Relaxed surfaces of La2Al17 (R-3m)

Miller indices refer to the conventional cell with roughly a = 9.5 Å, c = 13.7 Å. A slab's termination, or an adsorbate's site, needn't be the most stable one. Unless it was free, the lattice is the bulk crystal's, which may come from another functional.

A (10-11) slab (34 Al and 4 La atoms), relaxed in RPBE with the first 19 atoms held:
38
Lattice="7.1814 0 0 -0.8055 7.1361 0 0 0 28.7671" pbc="T T F"
Al 5.515 1.489 10.993
Al 1.051 5.478 11.402
Al 1.067 0.931 12.383
Al 5.57 5.971 12.383
La 3.389 3.389 12.71
Al -0.25 3.461 12.775
Al 2.908 6.997 12.775
Al 5.973 1.08 13.847
Al 1.051 2.299 14.92
Al 4.21 5.834 14.92
La 0.571 5.906 14.985
Al 3.698 1.228 15.312
Al 5.57 3.324 15.312
Al 2.908 3.818 16.293
Al 6.432 0.67 16.702
Al 1.98 1.439 17.397
Al 0.261 3.535 17.397
Al 5.168 5.007 17.397
Al 2.892 6.48 17.397
Al 1.809 1.497 7.856
Al 5.091 5.171 7.856
Al 4.558 0.504 8.122
Al 6.386 2.551 8.122
La 1.387 5.177 8.156
Al 3.723 3.09 9.178
Al -0.746 7.083 9.594
Al 2.853 0.731 10.299
Al 1.06 2.753 10.31
Al 5.97 4.219 10.299
Al 3.76 5.774 10.31
Al 4.722 2.198 18.032
Al 0.224 6.216 18.528
Al 0.25 1.637 19.57
La 2.64 4.057 19.588
Al 4.777 6.704 19.57
Al 2.906 0.594 19.868
Al 6.112 4.182 19.868
Al 5.004 1.946 20.871

A (10-11) slab with Cl added as an adsorbate (34 Al, 1 Cl and 4 La atoms), relaxed in RPBE with the first 26 atoms held:
39
Lattice="7.1814 0 0 -0.8055 7.1361 0 0 0 28.7671" pbc="T T F"
Al 5.004 1.946 6.646
Al 2.906 0.594 7.649
Al 6.112 4.182 7.649
Al 0.25 1.637 7.947
La 2.64 4.057 7.929
Al 4.777 6.704 7.947
Al 0.224 6.216 8.989
Al 4.722 2.198 9.485
Al 1.98 1.439 10.12
Al 0.261 3.535 10.12
Al 5.168 5.007 10.12
Al 2.892 6.48 10.12
Al 6.432 0.67 10.815
Al 2.908 3.818 11.224
Al 3.698 1.228 12.205
Al 5.57 3.324 12.205
La 0.571 5.906 12.532
Al 1.051 2.299 12.597
Al 4.21 5.834 12.597
Al 5.973 1.08 13.67
Al -0.25 3.461 14.742
Al 2.908 6.997 14.742
La 3.389 3.389 14.807
Al 1.067 0.931 15.134
Al 5.57 5.971 15.134
Al 1.051 5.478 16.115
Al 5.531 1.495 16.528
Al 2.872 0.744 17.193
Al 1.114 2.785 17.17
Al 3.733 5.77 17.16
Al 5.991 4.228 17.289
Al -0.724 7.033 17.856
Al 3.751 3.086 18.401
Al 6.431 2.316 19.214
Al 4.467 0.45 19.388
La 1.364 5.112 19.443
Al 1.821 1.479 19.617
Al 5 5.21 19.691
Cl 6.42 5.234 21.551

A (10-11) slab with Cl added as an adsorbate (34 Al, 1 Cl and 4 La atoms), relaxed in RPBE with the first 30 atoms held:
39
Lattice="7.1814 0 0 -0.8055 7.1361 0 0 0 28.7671" pbc="T T F"
Al 1.809 1.497 6.606
Al 5.091 5.171 6.606
Al 4.558 0.504 6.872
Al 6.386 2.551 6.872
La 1.387 5.177 6.906
Al 3.723 3.09 7.928
Al -0.746 7.083 8.344
Al 2.853 0.731 9.049
Al 5.97 4.219 9.049
Al 1.06 2.753 9.06
Al 3.76 5.774 9.06
Al 5.515 1.489 9.743
Al 1.051 5.478 10.152
Al 1.067 0.931 11.133
Al 5.57 5.971 11.133
La 3.389 3.389 11.46
Al -0.25 3.461 11.525
Al 2.908 6.997 11.525
Al 5.973 1.08 12.597
Al 1.051 2.299 13.67
Al 4.21 5.834 13.67
La 0.571 5.906 13.735
Al 3.698 1.228 14.062
Al 5.57 3.324 14.062
Al 2.908 3.818 15.043
Al 6.432 0.67 15.452
Al 1.98 1.439 16.147
Al 0.261 3.535 16.147
Al 5.168 5.007 16.147
Al 2.892 6.48 16.147
Al 4.701 2.216 16.725
Al 0.248 6.195 17.287
Al 0.245 1.626 18.269
Al 4.788 6.711 18.269
La 2.651 4.048 18.359
Al 2.955 0.633 18.597
Al 6.079 4.13 18.597
Al 5.048 1.906 19.766
Cl 5.271 1.707 21.906

A (10-11) slab with Cl added as an adsorbate (34 Al, 1 Cl and 4 La atoms), relaxed in RPBE with the first 30 atoms held:
39
Lattice="7.1814 0 0 -0.8055 7.1361 0 0 0 28.7671" pbc="T T F"
Al 1.809 1.497 6.606
Al 5.091 5.171 6.606
Al 4.558 0.504 6.872
Al 6.386 2.551 6.872
La 1.387 5.177 6.906
Al 3.723 3.09 7.928
Al -0.746 7.083 8.344
Al 2.853 0.731 9.049
Al 5.97 4.219 9.049
Al 1.06 2.753 9.06
Al 3.76 5.774 9.06
Al 5.515 1.489 9.743
Al 1.051 5.478 10.152
Al 1.067 0.931 11.133
Al 5.57 5.971 11.133
La 3.389 3.389 11.46
Al -0.25 3.461 11.525
Al 2.908 6.997 11.525
Al 5.973 1.08 12.597
Al 1.051 2.299 13.67
Al 4.21 5.834 13.67
La 0.571 5.906 13.735
Al 3.698 1.228 14.062
Al 5.57 3.324 14.062
Al 2.908 3.818 15.043
Al 6.432 0.67 15.452
Al 1.98 1.439 16.147
Al 0.261 3.535 16.147
Al 5.168 5.007 16.147
Al 2.892 6.48 16.147
Al 4.679 2.222 16.713
Al 0.236 6.191 17.178
Al 0.225 1.614 18.213
Al 4.79 6.68 18.301
La 2.62 4.112 18.496
Al 2.907 0.59 18.587
Al 6.279 4.25 18.832
Al 5.009 1.977 19.49
Cl 0.629 4.562 20.636
